Relaxed point defects in Sr3SnO (Pm-3m)

Each is one defect in a periodic cell, named by the atoms that it adds and removes. Nearby atoms may have rearranged, and its site needn't be the most stable one. Unless it was free, the lattice is the bulk crystal's, which may come from another functional.

Cr in place of one Sr atom (CrO10Sn10Sr29, charge -2, atomic moments summing to 3.5 μB), loosely relaxed in HSE06:
50
Lattice="-5.1212 0 -10.2423 5.1212 -10.2423 0 -10.2423 0 5.1212" pbc="T T T"
Sr -2.293 -10.209 -7.689
O -2.146 -7.686 -7.676
Sr -2.273 -5.173 -7.684
Sr -5.087 -2.764 -7.687
O -7.644 -2.57 -7.695
Sr -5.133 -7.675 -7.616
Sr -2.306 -7.697 -5.162
Sn -10.237 -5.029 -5.219
Sn -5.104 -10.179 -5.127
Sr -7.922 -7.671 -5.091
Sn -5.13 -5.191 -5.126
Sr -12.786 -2.564 -5.127
Sr -7.675 -2.568 -5.127
Sr -2.564 -2.567 -5.126
Sn -5.114 -0.101 -5.037
Sr -7.954 -10.195 -2.57
Sr -2.479 -10.232 -2.574
Cr -10.239 -7.688 -2.568
O -8.088 -7.684 -2.579
Sr -5.096 -7.697 -2.638
O -2.539 -7.686 -2.553
Sr -7.942 -5.161 -2.563
Sr -2.543 -5.139 -2.581
Sr -5.152 -2.685 -2.559
O -12.798 -2.563 -2.566
O -7.71 -2.554 -2.558
O -2.571 -2.591 -2.556
Sr -10.266 -2.364 -2.565
Sr -2.602 -0.016 -2.557
Sr 0.064 -7.638 -2.399
Sr -7.918 -7.685 -0.068
Sn -5.157 -10.205 -0.045
Sn 0.032 -10.215 0.032
Sr -2.553 -7.689 -0.004
Sn -5.143 -5.156 -0.041
Sn 0.048 -5.164 0.034
Sr -7.675 -2.558 -0.005
Sr -2.552 -2.572 -0.005
Sr 2.807 -7.686 0.056
Sn -10.235 -5.037 0.09
Sr -5.176 -7.733 2.389
O -2.571 -7.678 2.543
Sr -7.63 -5.104 2.546
O -7.661 -2.528 2.547
Sr -5.081 -2.445 2.549
Sr -2.559 -10.223 2.571
O -7.677 -7.681 2.555
Sr -2.629 -5.133 2.565
Sr -10.237 -2.567 2.558
Sn -10.236 -0.09 5.022
